Relaxed surfaces of SbSn2 (P-3m1)

Miller indices refer to the conventional cell with roughly a = 4.3 Å, c = 5.3 Å. A slab's termination, or an adsorbate's site, needn't be the most stable one. Unless it was free, the lattice is the bulk crystal's, which may come from another functional.

A (01-11) slab (5 Sb and 10 Sn atoms), relaxed in r2SCAN+rVV10:
15
Lattice="4.2954 0 0 -2.1477 6.5248 0 0 0 26.5342" pbc="T T F"
Sb 0 0.068 7.073
Sn 2.148 2.224 7.268
Sn 0 4.444 7.26
Sn 2.148 6.494 10.024
Sb 2.148 2.118 10.249
Sn 0 4.266 10.22
Sn 2.148 2.071 13.28
Sb 0 4.242 13.267
Sn 2.148 6.412 13.255
Sn 0 4.218 16.314
Sb 2.148 6.366 16.285
Sn 2.148 1.989 16.51
Sn 0 4.039 19.274
Sn 2.148 6.26 19.266
Sb 2.148 1.891 19.461

A (01-12) slab (7 Sb and 14 Sn atoms), relaxed in r2SCAN+rVV10 with the first 9 atoms held:
21
Lattice="4.2954 0 0 0 9.1698 0 0 0 28.7984" pbc="T T F"
Sb 0 6.036 11.489
Sn 2.148 4.001 12.193
Sn 0 1.92 12.96
Sb 2.148 9.054 13.664
Sn 0 7.019 14.368
Sn 2.148 4.938 15.135
Sb 0 2.902 15.838
Sn 2.148 0.867 16.542
Sn 0 7.956 17.309
Sb 0 9.01 7.096
Sn 2.148 7.337 8.017
Sn 0 5.002 8.666
Sb 2.148 3.016 9.414
Sn 0 0.932 9.768
Sn 2.148 8.027 10.879
Sb 2.148 5.94 17.909
Sn 0 3.957 18.975
Sn 2.148 1.802 19.342
Sb 0 8.994 20.093
Sn 2.148 6.815 20.737
Sn 0 5.023 21.706

A (02-21) slab (9 Sb and 18 Sn atoms), relaxed in r2SCAN+rVV10 with the first 11 atoms held:
27
Lattice="4.2954 0 0 -2.1477 11.3481 0 0 0 29.526" pbc="T T F"
Sn 2.148 9.573 11.843
Sn 2.148 0.369 12.412
Sb 0 2.439 13.006
Sn 2.148 4.509 13.6
Sn 0 6.652 14.169
Sb 2.148 8.722 14.763
Sn 0 10.792 15.357
Sn 0 1.588 15.926
Sb 2.148 3.658 16.52
Sn 0 5.728 17.114
Sn 2.148 7.872 17.683
Sn 0.003 4.287 7.317
Sb 2.15 6.246 7.764
Sn 0.002 8.407 8.412
Sn 2.147 10.482 9.011
Sb 2.149 1.156 9.53
Sn 0 3.219 10.091
Sn 2.146 5.438 10.578
Sb 0.001 7.518 11.26
Sb -0.001 9.927 18.266
Sn 0.002 0.659 18.948
Sn 2.147 2.878 19.435
Sb -0.002 4.941 19.996
Sn 2.148 6.963 20.515
Sn -0.002 9.038 21.114
Sb 2.145 11.199 21.762
Sn 2.145 1.81 22.209

A (12-31) slab (20 Sb and 40 Sn atoms), relaxed in r2SCAN+rVV10 with the first 18 atoms held:
60
Lattice="9.1698 0 0 0.2312 13.7364 0 0 0 27.8931" pbc="T T F"
Sn 0.023 0.031 12.58
Sn 3.11 0.071 12.593
Sb 6.152 0.051 12.587
Sn 0.139 6.899 12.58
Sn 3.226 6.939 12.593
Sb 6.267 6.919 12.587
Sb 0.116 4.182 13.947
Sn 3.157 4.162 13.94
Sn 3.273 11.03 13.94
Sb 0.231 11.05 13.947
Sn 6.244 4.202 13.953
Sn 6.36 11.07 13.953
Sb 3.134 1.445 15.307
Sn 6.175 1.425 15.3
Sn 0.092 1.465 15.313
Sn 0.208 8.333 15.313
Sb 3.249 8.313 15.307
Sn 6.291 8.293 15.3
Sb 3.248 11.062 7.123
Sn 9.338 10.952 7.267
Sn 6.249 10.936 7.399
Sb 6.125 1.45 8.361
Sb 6.23 8.21 8.474
Sn 0.022 1.314 8.578
Sn 3.101 1.413 8.646
Sn 3.162 8.518 8.554
Sn 9.232 8.339 8.712
Sn 3.202 12.387 9.726
Sn 6.314 12.65 9.8
Sb 0.095 5.578 9.935
Sb 9.354 12.368 9.859
Sn 6.215 5.537 9.98
Sn 3.138 5.579 9.953
Sn 6.179 2.7 10.994
Sn 0.104 2.8 11.143
Sn 6.263 9.574 11.1
Sb 3.134 2.838 11.226
Sn 0.18 9.695 11.333
Sb 3.239 9.711 11.286
Sn 0.166 5.537 16.56
Sb 6.278 5.521 16.607
Sb 6.382 12.394 16.667
Sn 3.253 5.658 16.793
Sn 0.243 12.432 16.75
Sn 3.338 12.532 16.899
Sn 3.302 9.695 17.913
Sn 6.379 9.652 17.94
Sb 0.163 2.864 18.034
Sb 0.251 9.654 17.958
Sn 3.203 2.582 18.093
Sn 6.314 2.845 18.167
Sn 6.184 0.083 19.247
Sn 0.284 6.893 19.181
Sn 0.093 0.182 19.315
Sn 6.354 6.714 19.339
Sb 3.287 7.022 19.419
Sb 3.16 0.045 19.532
Sn 3.268 4.296 20.494
Sn 0.179 4.28 20.626
Sb 6.269 4.17 20.77
